Relaxed structures from a DFT study of the etch step (*O)2SiF2 + H2O(g) → (*O)SiF2(OH) + *OH (H2O breaking the Si-O back bond; once the site has reacted with 1 HF) on amorphous SiO2 with 4.1 OH per nm²

They can include metastable forms and reference structures, such as a clean host or a free molecule. Learned potentials proposed many of the starting structures, and made any amorphous part.

A slab (F2H12O59Si29), relaxed in r2SCAN+rVV10 with the first 34 atoms held:
102
Lattice="12.0481 0 0 -0.1842 12.0409 0 0 0 27.5" pbc="T T F"
H 6.495 8.504 6
H 1.397 2.37 6.221
H 5.891 4.253 6.189
H 11.44 11.547 6.235
O 0.269 11.591 6.618
O 0.771 2.226 6.933
O 8.161 3.645 7.092
H 10.633 4.226 7.212
Si 6.606 3.958 7.436
Si 6.571 8.685 7.449
Si 0.771 0.764 7.654
O 7.192 10.182 7.743
H 2.94 4.14 7.884
Si 9.444 3.98 8.027
O 5.941 2.668 8.148
O 7.549 7.546 8.092
O 5.076 8.57 8.086
O 2.237 0.405 8.21
O 6.488 5.182 8.481
O 9.145 0.083 8.704
O 11.695 0.874 8.784
O 9.067 5.368 8.81
O 3.884 10.753 8.875
O 9.703 2.679 8.951
Si 7.654 6.183 8.968
Si 7.948 10.878 9
Si 3.326 0.06 9.347
Si 10.2 1.178 9.301
Si 4.285 9.267 9.312
O 8.806 9.659 9.647
O 2.968 8.441 9.835
O 6.863 11.426 10.101
O 5.329 9.28 10.562
O 2.308 11.819 10.685
Si 2.993 4.288 9.336
O 2.935 5.879 9.499
O 4.46 1.171 9.654
Si 5.35 2.52 9.66
O 4.378 3.76 9.977
O 1.804 3.56 10.161
O 7.37 6.443 10.541
Si 2.902 7.03 10.598
O 6.509 2.615 10.793
O 10.288 1.041 10.902
Si 9.188 9.509 11.212
O 1.517 6.938 11.403
O 11.688 3.178 11.456
O 4.239 6.991 11.524
O 10.648 10.096 11.472
O 9.004 3.163 11.737
Si 1.24 3.276 11.656
O 9.091 7.974 11.711
Si 7.064 11.477 11.72
Si 10.398 2.325 11.89
Si 5.028 8.372 11.905
Si 7.57 2.432 12.002
Si 7.742 7.087 11.972
Si 1.99 0.266 12.142
O 7.904 0.854 12.084
O 8.125 10.33 12.099
O 1.929 1.905 12.232
H 10.791 6.72 12.214
O 0.31 11.791 12.401
O 11.318 5.946 12.458
O 6.47 7.952 12.51
O 1.487 4.578 12.631
Si 0.879 6.1 12.629
O 5.813 11.297 12.729
Si 11.323 10.651 12.831
O 3.999 9.16 12.859
O 8.147 6.03 13.11
O 2.728 11.538 13.23
O 10.664 1.874 13.405
O -0.041 9.322 13.445
O 7.073 2.829 13.487
H 10.457 4.528 13.945
Si 3.321 10.187 13.918
O 10.255 11.324 13.856
O 1.219 6.984 13.951
Si 5.871 11.308 14.395
Si 10.212 0.772 14.501
Si 0.863 8.479 14.489
O 9.78 4.551 14.631
Si 8.851 5.869 14.563
O 2.199 9.351 14.743
H 7.963 10.559 14.847
O 6.131 0.797 14.893
O 8.67 1.064 14.858
Si 7.282 1.934 14.857
O 9.697 7.231 14.887
O 4.482 10.67 14.919
O 7.033 10.342 14.956
O 7.736 5.591 15.718
O 11.162 0.823 15.802
O -0.044 8.281 15.819
H 7.044 6.238 15.868
O 7.164 2.873 16.143
H 7.353 3.821 16.061
Si 10.43 8.051 16.067
F 9.715 9.448 16.19
H 11.021 1.519 16.447
F 10.251 7.305 17.434

A slab (F2H14O60Si29), relaxed in r2SCAN+rVV10 with the first 34 atoms held:
105
Lattice="12.0481 0 0 -0.1842 12.0409 0 0 0 27.5" pbc="T T F"
H 6.495 8.504 6
H 1.397 2.37 6.221
H 5.891 4.253 6.189
H 11.44 11.547 6.235
O 0.269 11.591 6.618
O 0.771 2.226 6.933
O 8.161 3.645 7.092
H 10.633 4.226 7.212
Si 6.606 3.958 7.436
Si 6.571 8.685 7.449
Si 0.771 0.764 7.654
O 7.192 10.182 7.743
H 2.94 4.14 7.884
Si 9.444 3.98 8.027
O 5.941 2.668 8.148
O 7.549 7.546 8.092
O 5.076 8.57 8.086
O 2.237 0.405 8.21
O 6.488 5.182 8.481
O 9.145 0.083 8.704
O 11.695 0.874 8.784
O 9.067 5.368 8.81
O 3.884 10.753 8.875
O 9.703 2.679 8.951
Si 7.654 6.183 8.968
Si 7.948 10.878 9
Si 3.326 0.06 9.347
Si 10.2 1.178 9.301
Si 4.285 9.267 9.312
O 8.806 9.659 9.647
O 2.968 8.441 9.835
O 6.863 11.426 10.101
O 5.329 9.28 10.562
O 2.308 11.819 10.685
Si 2.988 4.285 9.338
O 2.923 5.875 9.508
O 4.462 1.17 9.655
Si 5.35 2.521 9.659
O 4.375 3.76 9.977
O 1.801 3.548 10.161
O 7.37 6.442 10.54
Si 2.907 7.032 10.602
O 6.512 2.623 10.79
O 10.291 1.039 10.901
Si 9.185 9.507 11.213
O 1.529 6.948 11.42
O 11.692 3.171 11.479
O 4.247 6.991 11.521
O 10.645 10.094 11.468
Si 1.246 3.267 11.66
O 9.091 7.972 11.71
Si 7.061 11.478 11.719
O 9.012 3.157 11.752
Si 10.404 2.311 11.903
Si 5.035 8.371 11.908
Si 7.574 2.431 11.996
Si 7.743 7.082 11.973
Si 1.991 0.258 12.143
O 7.907 0.855 12.072
O 8.125 10.332 12.103
O 1.934 1.897 12.238
H 10.806 6.71 12.22
O 0.31 11.783 12.397
O 11.337 5.936 12.452
O 6.479 7.958 12.505
O 1.505 4.572 12.628
Si 0.899 6.093 12.636
O 5.811 11.316 12.732
Si 11.342 10.625 12.824
O 4.009 9.161 12.866
O 8.155 6.018 13.099
O 2.723 11.527 13.231
O 10.669 1.831 13.409
O -0.003 9.29 13.401
O 7.072 2.814 13.488
H 10.516 4.729 13.817
Si 3.322 10.18 13.925
O 10.289 11.27 13.886
O 1.224 6.961 13.971
Si 5.86 11.32 14.398
Si 10.24 0.725 14.512
Si 0.868 8.466 14.487
O 9.888 4.651 14.552
Si 8.827 5.902 14.574
O 2.202 9.339 14.749
H 7.953 10.534 14.748
O 8.677 1.006 14.825
Si 7.316 1.898 14.83
O 6.117 0.817 14.902
O 9.65 7.284 14.89
O 4.473 10.686 14.925
O 7.031 10.37 14.959
O 7.769 5.657 15.749
O 11.139 0.835 15.836
H 7.382 4.768 15.841
O -0.06 8.293 15.801
O 7.331 2.914 16.091
H 10.099 3.772 16.081
Si 10.444 7.96 16.12
H 10.922 1.588 16.41
F 9.714 9.291 16.516
H 8.174 2.921 16.589
O 9.973 3.202 16.869
F 10.414 6.989 17.358
H 10.203 3.751 17.625

A slab (F2H14O60Si29), relaxed in r2SCAN+rVV10 with the first 34 atoms held:
105
Lattice="12.0481 0 0 -0.1842 12.0409 0 0 0 27.5" pbc="T T F"
H 6.495 8.504 6
H 1.397 2.37 6.221
H 5.891 4.253 6.189
H 11.44 11.547 6.235
O 0.269 11.591 6.618
O 0.771 2.226 6.933
O 8.161 3.645 7.092
H 10.633 4.226 7.212
Si 6.606 3.958 7.436
Si 6.571 8.685 7.449
Si 0.771 0.764 7.654
O 7.192 10.182 7.743
H 2.94 4.14 7.884
Si 9.444 3.98 8.027
O 5.941 2.668 8.148
O 7.549 7.546 8.092
O 5.076 8.57 8.086
O 2.237 0.405 8.21
O 6.488 5.182 8.481
O 9.145 0.083 8.704
O 11.695 0.874 8.784
O 9.067 5.368 8.81
O 3.884 10.753 8.875
O 9.703 2.679 8.951
Si 7.654 6.183 8.968
Si 7.948 10.878 9
Si 3.326 0.06 9.347
Si 10.2 1.178 9.301
Si 4.285 9.267 9.312
O 8.806 9.659 9.647
O 2.968 8.441 9.835
O 6.863 11.426 10.101
O 5.329 9.28 10.562
O 2.308 11.819 10.685
Si 2.986 4.285 9.338
O 2.92 5.876 9.507
O 4.461 1.171 9.655
Si 5.349 2.522 9.661
O 4.373 3.761 9.975
O 1.798 3.553 10.163
O 7.37 6.442 10.542
Si 2.902 7.032 10.602
O 6.507 2.628 10.797
O 10.289 1.039 10.901
Si 9.194 9.511 11.209
O 1.523 6.947 11.42
O 11.69 3.169 11.48
O 4.243 6.99 11.521
O 10.659 10.09 11.455
O 9.01 3.16 11.745
Si 1.243 3.27 11.663
O 9.094 7.975 11.707
Si 7.066 11.474 11.72
Si 10.4 2.31 11.905
Si 5.028 8.373 11.905
Si 7.573 2.432 12
Si 7.742 7.094 11.968
Si 1.995 0.264 12.143
O 7.9 0.856 12.071
O 8.134 10.332 12.098
O 1.938 1.902 12.237
H 10.809 6.716 12.194
O 0.316 11.787 12.392
O 11.327 5.947 12.468
O 6.472 7.958 12.508
O 1.498 4.576 12.631
Si 0.892 6.097 12.641
O 5.821 11.294 12.739
Si 11.341 10.634 12.815
O 3.998 9.158 12.861
O 8.149 6.04 13.111
O 2.731 11.534 13.231
O 10.651 1.846 13.416
O -0.009 9.298 13.403
O 7.087 2.815 13.497
H 10.47 4.654 13.881
Si 3.32 10.183 13.922
O 10.279 11.282 13.853
O 1.225 6.969 13.972
Si 5.87 11.303 14.405
Si 10.239 0.725 14.518
Si 0.866 8.474 14.484
O 9.844 4.655 14.619
Si 8.844 5.93 14.569
O 2.2 9.345 14.748
O 8.667 0.98 14.827
Si 7.317 1.891 14.842
O 6.129 0.795 14.907
O 9.627 7.321 14.906
H 7.955 10.594 14.917
O 4.48 10.665 14.922
O 7.031 10.338 14.971
O 7.742 5.581 15.718
O 11.145 0.811 15.829
O -0.066 8.304 15.801
H 7.304 3.813 16.001
O 7.317 2.851 16.135
H 7.187 6.28 16.071
Si 10.41 8.113 16.078
F 9.722 9.518 16.229
H 10.218 3.66 16.281
H 10.921 1.581 16.407
O 10.172 3.022 17.009
H 9.224 2.848 17.088
F 10.229 7.343 17.432

A slab (F2H14O60Si29), relaxed in r2SCAN+rVV10 with the first 34 atoms held:
105
Lattice="12.0481 0 0 -0.1842 12.0409 0 0 0 27.5" pbc="T T F"
H 6.495 8.504 6
H 1.397 2.37 6.221
H 5.891 4.253 6.189
H 11.44 11.547 6.235
O 0.269 11.591 6.618
O 0.771 2.226 6.933
O 8.161 3.645 7.092
H 10.633 4.226 7.212
Si 6.606 3.958 7.436
Si 6.571 8.685 7.449
Si 0.771 0.764 7.654
O 7.192 10.182 7.743
H 2.94 4.14 7.884
Si 9.444 3.98 8.027
O 5.941 2.668 8.148
O 7.549 7.546 8.092
O 5.076 8.57 8.086
O 2.237 0.405 8.21
O 6.488 5.182 8.481
O 9.145 0.083 8.704
O 11.695 0.874 8.784
O 9.067 5.368 8.81
O 3.884 10.753 8.875
O 9.703 2.679 8.951
Si 7.654 6.183 8.968
Si 7.948 10.878 9
Si 3.326 0.06 9.347
Si 10.2 1.178 9.301
Si 4.285 9.267 9.312
O 8.806 9.659 9.647
O 2.968 8.441 9.835
O 6.863 11.426 10.101
O 5.329 9.28 10.562
O 2.308 11.819 10.685
Si 3.005 4.299 9.332
O 2.965 5.892 9.474
O 4.456 1.172 9.651
Si 5.349 2.518 9.658
O 4.382 3.761 9.976
O 1.814 3.599 10.179
O 7.379 6.442 10.543
Si 2.926 7.025 10.591
O 6.499 2.601 10.794
O 10.278 1.047 10.9
Si 9.181 9.516 11.217
O 11.673 3.181 11.399
O 1.555 6.905 11.409
O 4.265 6.984 11.512
O 10.63 10.118 11.503
Si 1.214 3.273 11.645
O 8.98 3.169 11.712
O 9.099 7.979 11.715
Si 7.056 11.484 11.717
Si 10.38 2.351 11.87
Si 5.048 8.364 11.902
Si 7.561 2.43 12.004
Si 7.762 7.074 11.976
Si 1.981 0.258 12.143
O 7.905 0.853 12.09
O 8.106 10.325 12.102
O 1.903 1.903 12.229
H 10.766 6.76 12.16
O 11.293 5.972 12.351
O 0.307 11.781 12.429
O 6.486 7.938 12.514
Si 0.832 6.096 12.603
O 1.422 4.554 12.674
O 5.796 11.313 12.716
O 4.016 9.149 12.858
Si 11.299 10.663 12.87
O 8.19 6.02 13.104
O 2.733 11.532 13.224
O 10.675 1.885 13.371
O 7.053 2.828 13.483
O -0.072 9.328 13.482
O 1.153 6.963 13.946
Si 3.332 10.179 13.908
O 10.235 11.337 13.904
Si 5.872 11.317 14.382
Si 10.23 0.821 14.503
Si 0.853 8.476 14.489
O 9.528 4.28 14.618
Si 8.844 5.724 14.558
H 7.967 10.563 14.644
H 0.761 3.858 14.708
O 2.205 9.329 14.715
H 10.481 4.15 14.786
O 6.141 0.797 14.893
O 8.683 1.1 14.861
Si 7.285 1.949 14.862
O 7.064 10.362 14.908
O 4.49 10.664 14.913
O 9.898 6.926 14.956
O 0.06 3.771 15.367
O 7.649 5.653 15.671
H 6.98 6.34 15.689
O 11.223 0.962 15.763
H 11.579 1.849 15.909
O 0.005 8.268 15.857
H 0.243 4.433 16.045
O 7.102 2.884 16.144
H 7.299 3.83 16.074
Si 10.784 7.356 16.231
F 11.32 6.04 16.938
F 9.905 8.112 17.28

A slab (F2H14O60Si29), relaxed in r2SCAN+rVV10 with the first 34 atoms held:
105
Lattice="12.0481 0 0 -0.1842 12.0409 0 0 0 27.5" pbc="T T F"
H 6.495 8.504 6
H 1.397 2.37 6.221
H 5.891 4.253 6.189
H 11.44 11.547 6.235
O 0.269 11.591 6.618
O 0.771 2.226 6.933
O 8.161 3.645 7.092
H 10.633 4.226 7.212
Si 6.606 3.958 7.436
Si 6.571 8.685 7.449
Si 0.771 0.764 7.654
O 7.192 10.182 7.743
H 2.94 4.14 7.884
Si 9.444 3.98 8.027
O 5.941 2.668 8.148
O 7.549 7.546 8.092
O 5.076 8.57 8.086
O 2.237 0.405 8.21
O 6.488 5.182 8.481
O 9.145 0.083 8.704
O 11.695 0.874 8.784
O 9.067 5.368 8.81
O 3.884 10.753 8.875
O 9.703 2.679 8.951
Si 7.654 6.183 8.968
Si 7.948 10.878 9
Si 3.326 0.06 9.347
Si 10.2 1.178 9.301
Si 4.285 9.267 9.312
O 8.806 9.659 9.647
O 2.968 8.441 9.835
O 6.863 11.426 10.101
O 5.329 9.28 10.562
O 2.308 11.819 10.685
Si 2.994 4.289 9.335
O 2.935 5.88 9.498
O 4.461 1.171 9.655
Si 5.35 2.521 9.659
O 4.38 3.762 9.976
O 1.808 3.558 10.161
O 7.371 6.444 10.541
Si 2.9 7.03 10.598
O 6.515 2.621 10.784
O 10.287 1.042 10.903
Si 9.189 9.511 11.213
O 11.691 3.175 11.444
O 1.515 6.938 11.401
O 4.239 6.99 11.523
O 10.648 10.099 11.476
O 9.008 3.161 11.746
Si 1.241 3.275 11.655
O 9.09 7.977 11.716
Si 7.063 11.483 11.716
Si 10.405 2.325 11.894
Si 5.03 8.369 11.904
Si 7.569 2.438 11.998
Si 7.745 7.084 11.972
Si 1.992 0.264 12.144
O 7.9 0.859 12.076
O 8.121 10.33 12.101
O 1.929 1.903 12.231
H 10.786 6.723 12.228
O 0.316 11.783 12.416
O 11.312 5.945 12.455
O 6.471 7.947 12.512
O 1.485 4.579 12.627
Si 0.871 6.099 12.625
O 5.812 11.301 12.725
Si 11.308 10.66 12.843
O 4.006 9.157 12.864
O 8.154 6.025 13.106
O 2.743 11.539 13.225
O 10.688 1.884 13.409
O 7.05 2.838 13.475
O -0.067 9.33 13.473
O 10.221 11.338 13.842
O 1.212 6.989 13.944
Si 3.326 10.186 13.919
H 10.441 4.372 14.106
Si 5.867 11.321 14.387
Si 10.209 0.798 14.512
Si 0.859 8.481 14.491
Si 8.833 5.833 14.568
H 7.953 10.508 14.589
O 9.683 4.473 14.688
O 2.195 9.354 14.737
O 8.644 1.064 14.813
Si 7.267 1.941 14.841
O 6.105 0.81 14.889
O 9.739 7.16 14.901
O 7.068 10.394 14.949
O 4.491 10.663 14.923
O 7.682 5.62 15.703
H 6.916 6.197 15.706
O 11.118 0.947 15.819
O -0.029 8.268 15.834
O 7.148 2.859 16.145
H 7.372 3.801 16.088
Si 10.469 7.939 16.106
F 9.696 9.303 16.327
H 10.701 0.598 16.635
F 10.349 7.128 17.44
H 9.119 11.008 17.442
H 8.725 0.351 17.759
O 9.361 11.888 17.751

A slab (F2H14O60Si29), relaxed in r2SCAN+rVV10 with the first 34 atoms held:
105
Lattice="12.0481 0 0 -0.1842 12.0409 0 0 0 27.5" pbc="T T F"
H 6.495 8.504 6
H 1.397 2.37 6.221
H 5.891 4.253 6.189
H 11.44 11.547 6.235
O 0.269 11.591 6.618
O 0.771 2.226 6.933
O 8.161 3.645 7.092
H 10.633 4.226 7.212
Si 6.606 3.958 7.436
Si 6.571 8.685 7.449
Si 0.771 0.764 7.654
O 7.192 10.182 7.743
H 2.94 4.14 7.884
Si 9.444 3.98 8.027
O 5.941 2.668 8.148
O 7.549 7.546 8.092
O 5.076 8.57 8.086
O 2.237 0.405 8.21
O 6.488 5.182 8.481
O 9.145 0.083 8.704
O 11.695 0.874 8.784
O 9.067 5.368 8.81
O 3.884 10.753 8.875
O 9.703 2.679 8.951
Si 7.654 6.183 8.968
Si 7.948 10.878 9
Si 3.326 0.06 9.347
Si 10.2 1.178 9.301
Si 4.285 9.267 9.312
O 8.806 9.659 9.647
O 2.968 8.441 9.835
O 6.863 11.426 10.101
O 5.329 9.28 10.562
O 2.308 11.819 10.685
Si 2.982 4.282 9.343
O 2.888 5.871 9.527
O 4.456 1.174 9.653
Si 5.349 2.522 9.66
O 4.377 3.766 9.973
O 1.806 3.534 10.171
O 7.312 6.452 10.522
Si 2.892 7.036 10.613
O 6.509 2.605 10.793
O 10.296 1.052 10.905
Si 9.194 9.471 11.212
O 11.665 3.211 11.458
O 1.527 6.97 11.458
O 4.244 6.987 11.518
O 10.669 10.003 11.531
Si 1.218 3.276 11.662
O 9.06 7.928 11.69
Si 7.08 11.462 11.719
O 8.99 3.152 11.778
Si 10.396 2.334 11.904
Si 5.018 8.377 11.894
Si 7.554 2.418 12.017
Si 7.691 7.072 11.956
O 7.906 0.842 12.093
O 8.145 10.315 12.089
Si 1.994 0.245 12.152
O 1.855 1.88 12.24
H 10.816 6.746 12.23
O 11.331 5.985 12.532
O 6.459 7.99 12.516
O 0.369 11.649 12.467
O 1.491 4.581 12.632
Si 0.901 6.111 12.678
O 5.834 11.259 12.728
O 3.98 9.175 12.818
Si 11.322 10.565 12.903
O 7.996 5.96 13.068
O 2.817 11.605 13.225
O 10.7 1.843 13.404
O 7.019 2.804 13.492
O -0.137 9.242 13.628
Si 3.361 10.221 13.888
O 10.254 11.301 13.884
O 1.247 6.967 14.019
H 10.45 5.324 14.112
Si 5.926 11.269 14.391
Si 10.185 0.752 14.482
Si 8.494 6.14 14.613
Si 0.919 8.461 14.581
H 7.477 9.616 14.553
O 2.221 9.404 14.681
O 8.628 7.759 14.789
O 6.159 0.743 14.922
O 8.69 1.159 14.869
Si 7.253 1.931 14.872
O 9.828 5.27 14.856
O 7.214 10.466 14.926
O 4.538 10.617 14.907
H 9.092 8.121 15.557
O 7.412 5.534 15.678
O 11.126 0.791 15.822
H 6.668 6.089 15.918
H 7.218 3.83 16.044
O 0.28 8.276 16.048
O 7.099 2.87 16.152
H 11.004 1.533 16.42
H 11.57 11.427 16.645
F 10.008 8.997 16.876
Si 11.571 9.179 17.147
O -0.055 10.709 17.153
F 11.851 8.549 18.553

A slab (F2H14O60Si29), relaxed in r2SCAN+rVV10 with the first 34 atoms held:
105
Lattice="12.0481 0 0 -0.1842 12.0409 0 0 0 27.5" pbc="T T F"
H 6.495 8.504 6
H 1.397 2.37 6.221
H 5.891 4.253 6.189
H 11.44 11.547 6.235
O 0.269 11.591 6.618
O 0.771 2.226 6.933
O 8.161 3.645 7.092
H 10.633 4.226 7.212
Si 6.606 3.958 7.436
Si 6.571 8.685 7.449
Si 0.771 0.764 7.654
O 7.192 10.182 7.743
H 2.94 4.14 7.884
Si 9.444 3.98 8.027
O 5.941 2.668 8.148
O 7.549 7.546 8.092
O 5.076 8.57 8.086
O 2.237 0.405 8.21
O 6.488 5.182 8.481
O 9.145 0.083 8.704
O 11.695 0.874 8.784
O 9.067 5.368 8.81
O 3.884 10.753 8.875
O 9.703 2.679 8.951
Si 7.654 6.183 8.968
Si 7.948 10.878 9
Si 3.326 0.06 9.347
Si 10.2 1.178 9.301
Si 4.285 9.267 9.312
O 8.806 9.659 9.647
O 2.968 8.441 9.835
O 6.863 11.426 10.101
O 5.329 9.28 10.562
O 2.308 11.819 10.685
Si 2.974 4.275 9.342
O 2.862 5.861 9.535
O 4.458 1.174 9.655
Si 5.349 2.524 9.66
O 4.368 3.762 9.976
O 1.791 3.504 10.151
O 7.311 6.428 10.527
Si 2.883 7.035 10.614
O 6.518 2.622 10.785
O 10.331 1.072 10.905
Si 9.188 9.469 11.216
O 11.668 3.273 11.514
O 1.524 6.962 11.473
O 4.238 6.983 11.512
O 10.661 10.008 11.537
Si 1.247 3.27 11.663
O 9.028 7.94 11.674
Si 7.085 11.474 11.717
O 9.01 3.165 11.786
Si 10.411 2.335 11.921
Si 5.017 8.37 11.891
Si 7.563 2.431 12.009
H 10.997 5.345 11.984
Si 7.692 7.071 11.955
O 7.923 0.858 12.072
O 8.145 10.329 12.091
Si 1.987 0.229 12.153
O 1.849 1.866 12.239
O 6.448 7.975 12.517
O 0.356 11.652 12.461
O 1.592 4.573 12.604
O 11.363 5.951 12.639
Si 0.94 6.083 12.7
O 5.834 11.288 12.725
O 3.983 9.175 12.815
Si 11.316 10.561 12.907
O 8.007 5.971 13.082
O 2.801 11.588 13.23
O 10.712 1.838 13.415
O 7.021 2.812 13.48
O -0.125 9.259 13.644
Si 3.361 10.209 13.892
O 10.252 11.301 13.892
O 1.227 6.954 14.035
H 10.505 5.525 14.228
Si 5.923 11.287 14.388
Si 10.181 0.749 14.491
Si 8.473 6.205 14.631
Si 0.915 8.458 14.589
H 7.461 9.622 14.579
O 2.236 9.377 14.689
O 8.524 7.83 14.806
O 6.151 0.762 14.921
O 8.685 1.169 14.859
Si 7.25 1.945 14.865
O 9.843 5.415 14.932
O 7.213 10.491 14.921
O 4.539 10.624 14.902
H 9.022 8.196 15.551
O 7.394 5.555 15.675
O 11.107 0.792 15.839
H 6.623 6.082 15.895
H 7.222 3.853 16.029
O 7.104 2.892 16.14
O 0.278 8.273 16.057
H 10.967 1.526 16.443
H 11.571 11.426 16.656
F 10.002 9.017 16.866
Si 11.565 9.18 17.149
O -0.048 10.707 17.157
F 11.83 8.546 18.556

A slab (F2H14O60Si29), relaxed in r2SCAN+rVV10 with the first 34 atoms held:
105
Lattice="12.0481 0 0 -0.1842 12.0409 0 0 0 27.5" pbc="T T F"
H 6.495 8.504 6
H 1.397 2.37 6.221
H 5.891 4.253 6.189
H 11.44 11.547 6.235
O 0.269 11.591 6.618
O 0.771 2.226 6.933
O 8.161 3.645 7.092
H 10.633 4.226 7.212
Si 6.606 3.958 7.436
Si 6.571 8.685 7.449
Si 0.771 0.764 7.654
O 7.192 10.182 7.743
H 2.94 4.14 7.884
Si 9.444 3.98 8.027
O 5.941 2.668 8.148
O 7.549 7.546 8.092
O 5.076 8.57 8.086
O 2.237 0.405 8.21
O 6.488 5.182 8.481
O 9.145 0.083 8.704
O 11.695 0.874 8.784
O 9.067 5.368 8.81
O 3.884 10.753 8.875
O 9.703 2.679 8.951
Si 7.654 6.183 8.968
Si 7.948 10.878 9
Si 3.326 0.06 9.347
Si 10.2 1.178 9.301
Si 4.285 9.267 9.312
O 8.806 9.659 9.647
O 2.968 8.441 9.835
O 6.863 11.426 10.101
O 5.329 9.28 10.562
O 2.308 11.819 10.685
Si 2.983 4.281 9.343
O 2.884 5.87 9.527
O 4.456 1.175 9.653
Si 5.351 2.522 9.661
O 4.379 3.767 9.973
O 1.806 3.533 10.171
O 7.316 6.45 10.523
Si 2.889 7.036 10.612
O 6.51 2.607 10.795
O 10.299 1.05 10.904
Si 9.192 9.469 11.214
O 11.664 3.214 11.454
O 1.522 6.972 11.457
O 4.239 6.985 11.519
O 10.668 9.997 11.54
Si 1.216 3.277 11.662
O 9.06 7.927 11.694
Si 7.081 11.463 11.719
O 8.994 3.149 11.782
Si 10.4 2.331 11.905
Si 5.016 8.375 11.891
Si 7.555 2.418 12.02
Si 7.689 7.069 11.959
O 7.907 0.843 12.091
O 8.146 10.317 12.088
Si 1.994 0.246 12.153
O 1.85 1.88 12.24
H 10.82 6.743 12.203
O 11.33 5.997 12.547
O 6.455 7.988 12.51
O 0.372 11.642 12.475
O 1.491 4.584 12.631
Si 0.902 6.113 12.681
O 5.834 11.26 12.728
O 3.979 9.177 12.814
Si 11.322 10.562 12.909
O 7.987 5.959 13.077
O 2.824 11.613 13.223
O 10.719 1.831 13.398
O 7.024 2.804 13.495
O 11.9 9.239 13.649
Si 3.368 10.228 13.882
O 10.25 11.29 13.902
O 1.256 6.971 14.021
H 10.439 5.505 14.153
Si 5.933 11.269 14.39
Si 10.212 0.765 14.504
Si 8.425 6.208 14.634
Si 0.931 8.464 14.583
H 7.38 9.543 14.64
O 2.224 9.416 14.673
O 8.389 7.827 14.815
O 6.175 0.74 14.923
O 8.705 1.159 14.868
Si 7.268 1.929 14.873
O 9.838 5.489 14.916
O 7.218 10.457 14.917
O 4.544 10.616 14.904
H 8.968 8.28 15.461
O 7.366 5.515 15.669
H 9.973 10.177 15.665
O 11.152 0.747 15.819
H 7.218 3.826 16.043
H 6.627 6.053 15.962
O 0.326 8.294 16.067
O 7.115 2.864 16.155
O 9.958 9.439 16.293
H 11.008 1.395 16.51
Si 11.317 8.99 17.055
F -0.058 10.208 17.777
F 10.879 7.946 18.134

A slab (F2H14O60Si29), relaxed in r2SCAN+rVV10 with the first 34 atoms held:
105
Lattice="12.0481 0 0 -0.1842 12.0409 0 0 0 27.5" pbc="T T F"
H 6.495 8.504 6
H 1.397 2.37 6.221
H 5.891 4.253 6.189
H 11.44 11.547 6.236
O 0.269 11.59 6.618
O 0.771 2.226 6.933
O 8.161 3.645 7.092
H 10.634 4.226 7.212
Si 6.606 3.958 7.436
Si 6.571 8.685 7.449
Si 0.771 0.764 7.654
O 7.192 10.182 7.744
H 2.94 4.14 7.884
Si 9.444 3.98 8.027
O 5.941 2.668 8.148
O 7.549 7.546 8.092
O 5.076 8.57 8.086
O 2.237 0.405 8.21
O 6.488 5.182 8.481
O 9.145 0.083 8.704
O 11.695 0.874 8.784
O 9.067 5.368 8.81
O 3.884 10.753 8.875
O 9.703 2.679 8.951
Si 7.654 6.183 8.968
Si 7.948 10.878 9
Si 3.326 0.06 9.346
Si 10.2 1.178 9.301
Si 4.285 9.267 9.312
O 8.806 9.659 9.647
O 2.968 8.441 9.835
O 6.863 11.426 10.101
O 5.329 9.28 10.562
O 2.308 11.819 10.685
Si 2.983 4.281 9.343
O 2.883 5.87 9.527
O 4.456 1.175 9.653
Si 5.35 2.522 9.661
O 4.378 3.767 9.973
O 1.806 3.532 10.171
O 7.316 6.451 10.522
Si 2.89 7.036 10.612
O 6.509 2.607 10.796
O 10.3 1.05 10.904
Si 9.192 9.469 11.213
O 11.663 3.215 11.454
O 1.523 6.973 11.457
O 4.24 6.985 11.519
O 10.669 9.995 11.541
Si 1.215 3.278 11.662
O 9.06 7.926 11.694
Si 7.081 11.463 11.719
O 8.994 3.149 11.784
Si 10.4 2.33 11.905
Si 5.017 8.374 11.892
Si 7.556 2.418 12.02
Si 7.689 7.069 11.959
O 7.908 0.843 12.092
O 8.145 10.316 12.087
Si 1.995 0.246 12.153
O 1.846 1.879 12.239
H 10.819 6.746 12.207
O 11.33 5.998 12.546
O 6.455 7.987 12.51
O 0.376 11.635 12.479
O 1.49 4.584 12.631
Si 0.902 6.114 12.681
O 5.835 11.261 12.728
O 3.979 9.177 12.813
Si 11.322 10.559 12.911
O 7.987 5.957 13.074
O 2.828 11.616 13.221
O 10.719 1.831 13.399
O 7.025 2.802 13.496
O 11.894 9.235 13.655
Si 3.369 10.23 13.88
O 10.25 11.29 13.903
O 1.257 6.972 14.02
H 10.436 5.502 14.153
Si 5.934 11.269 14.391
Si 10.213 0.764 14.504
Si 8.423 6.208 14.632
Si 0.932 8.465 14.585
H 7.384 9.544 14.633
O 2.222 9.421 14.669
O 8.388 7.827 14.808
O 6.177 0.739 14.925
O 8.707 1.16 14.869
Si 7.269 1.929 14.875
O 9.835 5.488 14.916
O 7.219 10.456 14.916
O 4.544 10.616 14.904
H 8.964 8.285 15.454
O 7.361 5.519 15.666
H 10.003 10.174 15.697
O 11.153 0.743 15.82
H 7.213 3.828 16.043
H 6.634 6.065 15.971
O 0.338 8.295 16.073
O 7.116 2.865 16.156
O 9.96 9.419 16.3
H 11.02 1.406 16.5
Si 11.284 8.893 17.072
F -0.125 10.029 17.942
F 10.788 7.752 18.021
